Relaxed structures from a DFT study of a free-standing (100) film of 6 cation layers cut from polar orthorhombic (Pca21) HfO2; polar axis c, with 1 × (O replaced by 2 F) on each face per 25 Å² cell

They can include metastable forms, forms that only their symmetry keeps from distorting, and reference structures, such as a clean host or a free molecule. Many lattices were held, and may come from another functional. Learned potentials proposed many of the starting structures, and made any amorphous part.

A film (4 F, 12 Hf and 22 O atoms), relaxed in r2SCAN+rVV10:
38
Lattice="5.0147 0 0 0 5.0381 0 0 0 29.5" pbc="T T F"
F 2.812 4.862 6.999
O 2.314 2.334 7.154
F 0.227 0.349 7.441
Hf 1.423 3.74 8.113
Hf 3.548 1.292 8.284
O 4.678 3.002 8.757
O 2.308 0.009 9.449
O 2.368 2.53 9.685
O 4.704 0.517 10.071
Hf 3.744 3.786 10.639
Hf 1.359 1.219 11.001
O 0.386 3.044 11.496
O 2.747 4.993 12.037
O 2.732 2.477 12.248
O 0.384 0.514 12.735
Hf 1.384 3.734 13.271
Hf 3.707 1.222 13.611
O 4.701 3.036 14.133
O 2.344 4.998 14.649
O 2.344 2.479 14.851
O 4.701 0.517 15.367
Hf 3.707 3.741 15.889
Hf 1.384 1.216 16.23
O 0.384 3.034 16.765
O 2.733 4.997 17.252
O 2.748 2.474 17.464
O 0.387 0.526 18.004
Hf 1.36 3.74 18.5
Hf 3.745 1.269 18.861
O 4.705 3.038 19.429
O 2.369 0.013 19.816
O 2.31 2.53 20.052
O 4.68 0.485 20.743
Hf 3.55 3.814 21.216
Hf 1.425 1.223 21.387
F 0.23 2.872 22.059
O 2.318 4.856 22.346
F 2.815 2.345 22.501

A film (4 F, 12 Hf and 22 O atoms), relaxed in r2SCAN+rVV10:
38
Lattice="5.0147 0 0 0 5.0381 0 0 0 29.5" pbc="T T F"
F 2.81 4.942 6.992
F 2.385 2.446 7.11
O 0.273 0.433 7.498
Hf 1.335 3.938 8.097
Hf 3.715 1.241 8.34
O 4.662 3.041 8.782
O 2.306 0.015 9.47
O 2.343 2.531 9.663
O 4.67 0.541 10.112
Hf 3.68 3.767 10.655
Hf 1.356 1.265 11.001
O 0.358 3.074 11.504
O 2.722 5.022 12.047
O 2.707 2.508 12.249
O 0.366 0.555 12.751
Hf 1.346 3.771 13.276
Hf 3.683 1.247 13.621
O 4.664 3.071 14.139
O 2.314 5.026 14.66
O 2.311 2.507 14.853
O 4.668 0.548 15.376
Hf 3.672 3.769 15.896
Hf 1.354 1.246 16.236
O 0.353 3.065 16.77
O 2.701 5.026 17.261
O 2.715 2.504 17.469
O 0.354 0.558 18.012
Hf 1.326 3.77 18.506
Hf 3.711 1.298 18.868
O 4.67 3.068 19.435
O 2.335 0.042 19.823
O 2.275 2.559 20.058
O 4.644 0.516 20.75
Hf 3.515 3.843 21.223
Hf 1.39 1.253 21.394
F 0.195 2.901 22.067
O 2.281 4.885 22.353
F 2.78 2.374 22.508

A film (4 F, 12 Hf and 22 O atoms), relaxed in r2SCAN+rVV10:
38
Lattice="5.0147 0 0 0 5.0381 0 0 0 29.5" pbc="T T F"
F 2.807 4.933 6.995
F 2.379 2.438 7.108
O 0.27 0.428 7.501
Hf 1.331 3.93 8.098
Hf 3.71 1.234 8.34
O 4.656 3.036 8.781
O 2.299 0.009 9.471
O 2.337 2.525 9.658
O 4.662 0.537 10.113
Hf 3.676 3.761 10.652
Hf 1.351 1.26 10.999
O 0.356 3.072 11.499
O 2.719 5.016 12.046
O 2.705 2.503 12.241
O 0.364 0.553 12.749
Hf 1.345 3.767 13.272
Hf 3.677 1.24 13.614
O 4.66 3.069 14.129
O 2.309 5.02 14.66
O 2.309 2.501 14.841
O 4.66 0.55 15.371
Hf 3.678 3.759 15.886
Hf 1.345 1.248 16.228
O 0.366 3.073 16.751
O 2.707 5.022 17.259
O 2.721 2.497 17.454
O 0.359 0.553 18.001
Hf 1.353 3.78 18.501
Hf 3.678 1.242 18.848
O 4.665 3.057 19.387
O 2.34 0.006 19.842
O 2.303 2.528 20.029
O 4.66 0.518 20.719
Hf 3.714 3.754 21.16
Hf 1.335 1.411 21.403
O 0.275 2.948 21.998
F 2.386 4.959 22.392
F 2.811 2.415 22.505
